Relaxed structures: amorphous Zr71Hf29 oxynitride with 37% N

A learned potential made each cell by melting and quenching, and DFT then relaxed it at 0 K.

A cell of the glass, with its volume free (Hf11N24O40Zr27), relaxed in r2SCAN+rVV10:
102
Lattice="11.1205 0 0 0 11.1205 0 0 0 11.1205" pbc="T T T"
O 9.045 0.855 0.027
O 8.218 3.561 0.009
O 2.028 5.469 0.271
Hf 6.84 10.946 0.513
N 5.022 7.343 0.638
O 2.33 8.174 0.617
O 10.468 4.665 0.829
Zr 4.958 3.205 0.904
O 11.08 2.069 1.114
N 7.83 6.448 1.062
Zr 9.406 8.116 1.095
Zr 1.644 3.484 1.204
N 7.748 9.263 1.216
N 10.833 9.748 1.318
N 5.159 10.071 1.472
Hf 3.382 6.396 1.627
Zr 8.618 4.714 1.724
Zr 9.83 0.622 1.936
N 3.627 4.336 2.065
N 7.686 0.7 2.183
Zr 6.294 8.24 2.293
O 6.77 3.967 2.446
O 5.125 1.841 2.494
O 2.337 1.997 2.596
O 10.353 7.425 2.774
Hf 0.82 8.926 2.994
O 9.24 2.659 3.111
O 0.909 4.401 3.097
N 2.235 7.251 3.174
N 4.93 6.621 3.316
Hf 4.606 10.965 3.259
Zr 7.191 2.069 3.458
N 2.721 9.988 3.528
N 10.961 10.984 3.564
Hf 3.818 3.106 3.802
O 8.825 5.166 3.813
O 7.56 7.317 3.871
Zr 1.695 0.674 3.98
Zr 6.487 5.483 4.035
N 5.505 9.316 4.097
Zr 10.507 3.767 4.319
Zr 3.78 8.075 4.385
Hf 1.773 5.726 4.524
O 6.059 0.701 4.597
Zr 9.535 7.177 4.675
N 5.567 3.506 4.924
O 0.053 8.612 4.885
O 0.628 2.324 5.031
N 3.494 1.381 5.063
O 8.534 0.738 5.261
N 2.847 4.166 5.286
N 11.081 5.656 5.32
O 8.749 9.106 5.397
Zr 10.273 10.454 5.383
Zr 6.9 10.059 5.476
N 3.123 6.926 6.021
O 1.142 11.115 6.019
O 6.165 5.829 6.063
Zr 5.305 1.746 6.339
O 9.665 3.593 6.329
Zr 2.159 2.282 6.498
Zr 4.345 4.857 6.511
O 9.205 6.567 6.816
O 6.5 8.439 6.777
Hf 8.748 1.972 6.89
N 6.105 11.055 7.142
O 6.946 2.671 7.349
Hf 10.748 5.126 7.35
O 10.009 0.139 7.376
Zr 7.357 6.688 7.468
N 4.04 3.03 7.595
O 1.164 3.73 7.587
Zr 2.724 7.377 8.026
Hf 1.05 10.807 8.014
N 2.335 1.204 8.393
O 3.629 5.503 8.484
O 1.027 6.172 8.508
Zr 6.025 9.489 8.505
N 1.624 9.016 8.622
O 6.998 5.159 8.748
N 8.932 2.101 8.926
O 4.342 8.295 9.02
Hf 2.624 3.842 9.109
O 9.967 4.777 9.216
O 7.098 7.728 9.218
Zr 9.21 0.075 9.337
Zr 7.018 3.212 9.44
O 7.534 10.25 9.703
O 0.018 10.945 9.776
Hf 3.628 0.956 9.94
O 5.058 10.601 9.979
O 0.889 3.535 10.232
Zr 0.186 5.843 10.412
O 5.92 1.824 10.556
Zr 10.073 2.897 10.56
Zr 6.491 6.381 10.636
N 10.575 7.71 10.569
O 5.731 4.501 10.743
Zr 0.858 9.269 10.738
N 3.273 2.753 10.865
O 2.611 10.714 10.938
Zr 4.037 9.113 11.064

A cell of the glass, with its volume free (Hf11N24O40Zr27), relaxed in r2SCAN+rVV10:
102
Lattice="10.9427 0 0 0 10.9427 0 0 0 10.9427" pbc="T T T"
O 8.448 7.444 0.047
O 7.215 9.865 0.22
N 10.204 0.46 0.362
N 5.743 7.03 0.358
O 1.958 10.816 0.908
Zr 10.255 7.478 1.045
O 3.013 8.1 1.031
N 10.124 3.297 1.138
Zr 5.475 5.095 1.103
Zr 8.037 3.245 1.16
N 0.657 5.788 1.246
O 4.667 1.576 1.435
O 2.092 2.593 1.449
Zr 8.5 0.065 1.536
Hf 7.177 8.299 1.604
Zr 0.549 1.269 1.85
N 9.115 9.05 2.11
O 3.636 4.993 2.242
O 9.119 6.053 2.334
O 6.762 4.28 2.532
Hf 2.233 6.497 2.485
Zr 2.447 9.481 2.474
O 7.335 1.653 2.551
O 0.741 8.25 2.577
N 6.313 9.807 2.739
Hf 10.57 4.621 2.778
Zr 5.377 0.685 3.078
O 9.799 0.591 3.244
O 6.431 7.097 3.152
O 1.308 0.024 3.343
Zr 2.661 3.504 3.337
O 0.662 2.796 3.499
N 3.33 7.788 3.708
O 3.932 10.251 3.668
N 1.298 5.343 3.917
Zr 7.849 5.709 3.898
Zr 10.326 9.353 3.896
O 3.568 1.825 4.075
N 9.078 3.921 4.103
Hf 5.288 8.497 4.167
Zr 7.321 2.74 4.391
O 9.411 7.64 4.49
Zr 10.348 2.021 4.959
N 5.991 1.224 5.131
N 6.097 4.153 5.14
Zr 2.603 0.139 5.221
O 3.066 4.032 5.263
N 1.192 9.232 5.296
O 8.535 1.626 5.704
O 6.783 9.131 5.686
O 7.635 6.279 5.805
Zr 2.742 7.896 5.774
N 4.933 7.165 5.916
O 9.326 9.871 5.876
N 0.737 0.913 6.009
Zr 4.52 2.746 5.97
Zr 1.201 4.991 6.041
Hf 7.373 0.055 6.331
Hf 8.884 7.742 6.426
N 3.801 9.591 6.396
O 10.777 3.367 6.533
O 10.147 5.928 6.633
Hf 5.953 5.502 6.664
N 3.183 1.349 6.88
Hf 0.21 9.986 7.021
N 2.019 6.479 7.133
Zr 5.521 8.526 7.323
O 2.094 3.889 7.592
O 5.801 10.717 7.627
N 4.974 3.923 7.709
Zr 1.237 2.016 7.759
O 10.279 8.31 7.789
Zr 9.518 4.494 7.972
O 7.44 7.94 8.054
O 7.443 5.191 8.19
Hf 3.66 10.816 8.203
O 8.211 2.848 8.319
O 8.104 0.167 8.355
N 1.876 9.392 8.433
N 10.878 0.432 8.542
O 5.092 6.71 8.642
Zr 0.824 7.261 8.738
Hf 3.381 4.855 8.799
O 10.668 3.038 9.133
Zr 6.4 3.365 9.282
N 10.444 5.694 9.421
O 4.818 9.441 9.447
O 2.387 1.021 9.483
O 5.007 1.423 9.461
Zr 9.354 1.464 9.459
Zr 6.531 0.049 9.662
Zr 7.194 6.602 9.713
O 2.577 6.487 9.799
O 2.186 3.71 10.042
Zr 0.937 10.375 10.097
Zr 4.061 7.767 10.316
N 4.633 4.036 10.482
O 0.323 8.429 10.517
N 7.549 1.683 10.728
Hf 0.411 4.351 10.694
N 7.232 4.633 10.785
Zr 3.532 2.247 10.864

A cell of the glass, with its volume free (Hf10N22O39Zr26), relaxed in r2SCAN+rVV10:
97
Lattice="10.8522 0 0 0 10.8522 0 0 0 10.8522" pbc="T T T"
O 2.093 6.164 0.112
Zr 9.159 9.713 0.11
N 0.621 3.447 0.471
N 6.97 5.882 0.486
O 10.427 8.051 0.522
N 5.159 2.928 0.64
Zr 6.388 8.18 0.623
Zr 2.522 3.8 0.663
O 4.614 7.078 0.869
Zr 10.458 1.589 1.058
Hf 5.309 4.886 1.325
N 2.132 9.258 1.354
N 8.977 0.302 1.532
Hf 4.602 1.055 1.609
Hf 8.526 4.851 1.6
Zr 2.743 7.392 1.696
O 8.193 8.605 1.845
O 2.902 2.101 1.877
O 3.451 5.122 2.248
N 5.656 9.412 2.167
O 6.48 1.322 2.393
O 9.245 3.149 2.523
O 0.915 6.581 2.544
Zr 10.044 7.671 2.481
O 6.796 4.494 2.823
Zr 7.51 10.467 2.762
O 0.823 0.697 2.896
N 8.999 6.029 3.112
O 1.397 3.739 3.272
Hf 1.869 9.716 3.344
O 10.58 9.202 3.63
N 3.585 0.116 3.662
N 2.971 7.886 3.686
Hf 2.207 1.899 3.836
Zr 7.035 2.614 3.843
O 4.947 2.859 3.86
Zr 2.055 5.595 3.934
Zr 4.864 8.843 3.914
N 8.411 0.9 4.347
Zr 10.393 3.671 4.328
Zr 7.505 6.038 4.715
O 6.147 10.447 4.711
Zr 10.308 0.072 4.814
N 6.051 7.474 4.943
O 0.324 1.999 4.996
O 8.525 3.898 5.178
O 3.539 5.224 5.246
O 1.39 10.188 5.389
N 0.693 5.054 5.47
Zr 4.452 0.437 5.579
Hf 4.627 3.624 5.7
N 3.139 2.029 5.792
O 8.874 7.02 5.806
O 6.283 2.119 5.92
O 6.331 4.74 5.936
Zr 7.6 0.361 6.259
N 3.974 9.432 6.391
N 9.418 10.17 6.512
O 1.402 7.336 6.574
Zr 10.375 6.223 6.873
Zr 5.505 7.94 6.914
Hf 2.057 9.218 7.041
Zr 2.396 5.485 7.075
Zr 7.682 3.568 7.157
O 8.453 1.775 7.501
N 6.601 9.742 7.471
O 3.763 3.881 7.613
O 4.002 6.679 7.712
O 7.099 7.015 7.799
Hf 8.487 8.715 7.837
Zr 2.348 2.02 7.866
O 9.139 4.78 7.949
N 0.469 2.568 7.966
N 1.685 0.082 8.227
O 5.16 1.431 8.45
N 9.961 7.458 8.466
Zr 10.341 0.814 8.59
N 1.043 5.416 8.571
O 6.673 4.196 8.808
O 8.869 10.285 9.057
N 2.109 8.336 9.259
Zr 5.678 10.48 9.279
Hf 4.933 3.21 9.456
Zr 10.65 3.827 9.482
Zr 7.936 6.035 9.454
O 5.11 8.481 9.591
Zr 3.729 6.962 9.699
O 2.911 2.686 9.772
Hf 0.556 7.067 9.847
O 9.514 2.181 10.041
O 7.899 8.053 9.991
O 4.249 5.008 10.259
Zr 2.102 10.186 10.309
N 0.178 0.065 10.571
O 4.055 0.116 10.721
O 9.543 5.373 10.651
O 6.865 10.256 10.807

A cell of the glass, with its volume free (Hf11N24O40Zr27), relaxed in r2SCAN+rVV10:
102
Lattice="11.0399 0 0 0 11.0399 0 0 0 11.0399" pbc="T T T"
O 9.864 5.254 0.068
N 7.833 7.273 0.132
Hf 10.069 3.03 0.209
Zr 6.665 3.15 0.151
N 1.141 3.755 0.283
Zr 3.084 7.676 0.312
N 5.379 8.8 0.695
O 4.571 6.159 0.802
Zr 0.988 0.449 0.947
O 4.702 0.461 1.097
Hf 0.818 5.513 1.095
N 2.485 9.423 1.127
Hf 3.715 2.256 1.43
N 8.102 3.834 1.571
Hf 6.282 7.138 1.601
N 10.335 1.748 1.839
O 10.519 7.249 1.758
O 5.735 2.568 1.916
N 2.278 6.634 2.031
Zr 8.973 5.565 2.22
Zr 4.324 9.865 2.178
O 0.151 10.173 2.39
O 10.765 4.675 2.612
Zr 1.131 8.303 2.67
N 2.355 1.126 2.806
O 3.335 3.826 2.787
O 5.922 5.277 2.758
Zr 9.313 0.234 2.917
Zr 3.929 5.765 2.952
O 4.853 7.767 3.033
O 8.162 9.699 3.041
O 7.831 7.042 3.065
Zr 6.772 3.491 3.436
O 2.887 9.323 3.687
Zr 10.294 2.979 3.761
N 7.97 1.575 4.123
O 8.716 4.383 4.119
O 5.354 10.164 4.119
Zr 1.357 10.752 4.235
Zr 2.898 2.554 4.322
N 10.523 0.576 4.514
O 5.13 2.391 4.535
O 1.076 3.389 4.546
Hf 7.951 8.409 4.571
N 0.667 8.652 4.6
O 3.398 6.367 4.824
Zr 4.29 8.37 5.006
Zr 6.317 0.564 5.099
O 6.265 7.735 5.357
O 2.145 1.025 5.519
N 6.427 4.486 5.545
N 10.018 2.797 5.947
N 9.107 7.597 6.022
O 7.79 10.237 5.975
Zr 9.276 0.794 6.095
O 3.11 3.566 6.222
Zr 8.287 3.883 6.267
Hf 0.172 7.8 6.282
O 3.453 9.732 6.362
O 4.937 0.956 6.55
O 0.695 5.465 6.574
Zr 5.258 3.119 6.68
Zr 0.726 3.407 6.712
Hf 6.335 6.234 6.833
Zr 3.081 5.696 6.878
O 4.45 7.346 6.899
N 7.306 2.119 6.986
Hf 3.062 0.607 7.246
N 10.644 9.586 7.341
O 8.025 5.217 7.703
N 1.818 7.347 7.653
N 4.996 4.951 7.76
Hf 8.827 8.7 7.753
O 1.281 1.675 7.861
O 9.61 0.847 8.102
Zr 3.304 8.681 8.14
O 7.05 7.449 8.403
O 3.811 1.913 8.646
O 0.055 3.946 8.65
N 2.562 4.842 8.85
Hf 0.728 5.918 8.822
N 2.381 10.438 8.808
Hf 0.306 10.949 8.803
Zr 7.751 1.219 8.881
N 9.852 7.207 8.96
O 5.016 9.871 8.975
O 7.869 9.978 9.226
O 4.191 7.35 9.566
Zr 1.914 2.872 9.665
Zr 8.316 5.805 9.719
Zr 4.428 5.191 9.789
Zr 6.392 8.715 9.914
N 8.409 2.715 10.045
Zr 4.229 0.418 10.072
O 6.089 1.375 10.072
O 6.496 4.904 10.161
O 0.11 1.481 10.289
N 1.13 7.023 10.594
O 10.92 9.94 10.567
Zr 10.312 8.033 10.822
O 4.295 3.479 10.892
N 2.594 1.325 10.999

A cell of the glass, with its volume free (Hf11N22O39Zr25), relaxed in r2SCAN+rVV10:
97
Lattice="10.906 0 0 0 10.906 0 0 0 10.906" pbc="T T T"
O 4.638 3.259 0.315
Hf 1.15 5.249 0.266
Zr 10.513 0.406 0.352
O 7.508 4.737 0.428
O 10.385 6.576 0.415
Zr 7.087 9.125 0.353
Hf 3.541 10.321 0.475
Hf 2.61 2.469 0.706
O 5.185 9.401 0.757
N 9.299 1.856 1.2
Zr 0.546 8.261 1.277
Hf 5.629 4.688 1.423
Hf 8.674 6.348 1.559
O 1.846 6.677 1.603
N 3.765 1.099 1.705
N 1.746 3.909 1.848
O 1.003 1.295 1.981
N 2.407 9.245 1.969
N 10.508 9.933 2.134
O 7.842 8.234 2.35
Zr 10.538 2.859 2.525
O 4.211 5.545 2.642
N 9.472 4.663 2.665
O 6.166 3.163 2.756
O 7.025 5.669 2.827
O 10.207 7.278 2.933
Zr 3.243 7.397 2.943
Hf 1.531 10.641 3.166
O 5.156 8.342 3.262
Zr 4.786 1.702 3.353
Zr 9.462 9.071 3.639
Zr 2.512 4.367 3.75
Hf 7.904 3.893 3.938
Zr 6.528 7.205 4.066
O 6.064 0.318 4.159
N 9.08 2.19 4.153
Zr 10.635 5.642 4.256
N 1.824 6.239 4.269
N 3.178 0.39 4.351
N 0.683 3.633 4.424
N 0.436 9.663 4.732
N 3.847 3.016 4.833
N 3.27 8.204 4.936
Zr 4.545 9.832 4.939
O 8.176 7.759 4.997
O 5.577 5.736 5.335
O 8.777 10.179 5.267
Zr 7.651 1.049 5.385
O 6.75 2.912 5.507
N 9.104 4.657 5.537
Hf 1.367 7.992 5.711
Hf 10.293 2.927 5.841
O 10.594 6.873 5.915
O 5.813 8.373 5.971
Zr 3.02 1.314 6.2
Zr 5.088 3.848 6.309
Zr 4.232 6.967 6.43
Zr 10.613 10.616 6.478
O 0.972 1.4 6.614
O 9.183 1.348 6.806
Zr 7.683 8.77 6.803
N 4.027 10.521 6.817
O 6.926 10.86 7.01
O 3.665 5.094 7.139
O 2.397 7.273 7.3
O 1.028 9.392 7.33
Zr 9.594 5.665 7.422
O 4.328 2.334 7.502
O 10.897 3.936 7.533
O 9.348 9.61 7.846
N 8.059 7.069 7.94
O 4.892 7.233 8.356
Zr 4.878 9.756 8.538
O 5.656 4.372 8.586
O 10.752 6.993 8.593
Zr 8.148 0.387 8.778
O 8.487 4.635 8.876
Hf 1.558 8.235 8.945
Zr 0.612 2.711 9.096
N 6.844 9.426 9.126
Zr 3.829 5.546 9.18
N 9.919 1.453 9.413
Zr 5.248 2.402 9.425
Hf 7.011 5.883 9.395
Zr 9.375 8.199 9.482
N 7.136 1.939 9.6
O 3.199 9.202 9.636
O 4.501 0.512 9.75
O 2.477 3.887 9.909
O 2.215 6.509 9.914
N 0.298 9.12 10.341
O 1.604 1.199 10.385
Zr 8.745 3.042 10.524
N 10.723 3.845 10.513
O 8.752 10.179 10.642
O 5.19 5.892 10.691
N 7.873 7.315 10.73

A cell of the glass, with its volume free (Hf11N24O40Zr27), relaxed in r2SCAN+rVV10:
102
Lattice="10.9834 0 0 0 10.9834 0 0 0 10.9834" pbc="T T T"
O 5.478 1.179 0.07
O 10.026 4.6 0.109
Zr 7.916 0.039 0.158
Zr 0.975 4.279 0.183
O 4.014 8.352 0.226
Hf 0.784 0.137 0.516
O 0.774 9.094 0.536
O 8.072 7.014 0.572
Hf 4.645 10.308 0.564
Zr 9.892 8.081 0.742
O 9.816 0.613 0.818
N 6.589 9.565 0.77
N 2.801 0.27 0.859
N 6.51 3.427 0.883
Zr 7.935 4.91 0.987
Hf 6.061 7.542 1.039
Hf 4.765 4.667 1.11
Zr 2.252 7.547 1.216
O 3.255 5.769 2.044
N 7.658 0.789 2.148
O 9.075 9.283 2.13
Zr 5.956 1.93 2.224
N 3.903 2.904 2.206
N 6.333 5.732 2.172
N 0.279 7.096 2.182
O 1.056 4.194 2.269
N 4.858 0.072 2.616
O 0.786 0.573 2.573
O 9.032 4.425 2.711
Zr 2.948 0.992 2.817
Zr 9.645 0.196 2.898
O 2.574 8.633 2.894
N 5.517 8.193 2.974
Zr 6.693 9.969 3.111
Zr 10.778 5.415 3.274
Hf 2.836 4.122 3.505
O 6.509 2.865 3.934
Hf 0.812 8.293 4.002
O 2.022 2.42 4.214
Zr 6.204 6.509 4.153
O 9.953 1.795 4.261
Zr 8.48 3.182 4.367
O 8.209 10.617 4.401
Hf 3.958 9.123 4.466
N 10.855 9.988 4.495
O 1.508 5.448 4.591
O 2.736 10.859 4.591
O 4.514 4.821 4.66
O 10.262 7.176 4.719
O 5.699 10.038 4.966
Zr 0.83 0.857 5.136
O 9.985 4.483 5.103
O 7.422 4.978 5.254
N 7.683 7.771 5.339
O 2.234 8.015 5.4
N 4.894 7.379 5.491
Zr 9.157 9.362 5.603
Zr 5.693 3.389 5.901
Zr 3.261 6.333 5.995
Hf 8.949 6.181 6.051
O 7.657 2.461 6.215
O 4.796 1.696 6.264
Zr 0.716 4.334 6.316
O 2.784 4.298 6.471
O 0.698 2.356 6.562
Hf 6.127 8.796 6.582
O 10.049 0.204 6.778
O 1.692 0.014 6.926
N 4.188 9.449 7.048
Zr 3.669 0.436 7.341
N 10.767 5.815 7.314
O 7.814 9.839 7.309
O 10.027 8.502 7.391
Zr 8.592 1.359 7.579
N 5.524 4.106 7.88
N 8.214 6.256 7.973
Zr 0.467 9.86 8.027
N 3.344 6.425 8.105
N 9.697 2.88 8.339
N 2.874 2.083 8.496
Zr 3.38 4.222 8.47
Zr 0.711 2.194 8.636
N 6.193 8.021 8.597
Hf 8.391 8.265 8.681
Zr 6.305 5.872 8.763
Zr 1.056 6.678 8.818
Zr 3.893 8.462 8.813
N 1.78 8.599 8.837
N 1.127 4.295 8.977
Hf 9.536 4.859 9.014
O 7.535 1.238 9.382
O 4.05 10.718 9.439
O 0.329 0.281 9.455
Zr 6.318 2.939 9.845
N 7.617 4.531 9.83
O 10.175 7.03 9.782
O 9.022 9.451 10.194
N 4.191 3.651 10.337
Zr 3.405 1.735 10.441
O 5.384 6.113 10.663
O 1.303 2.254 10.844
O 1.729 6.165 10.767
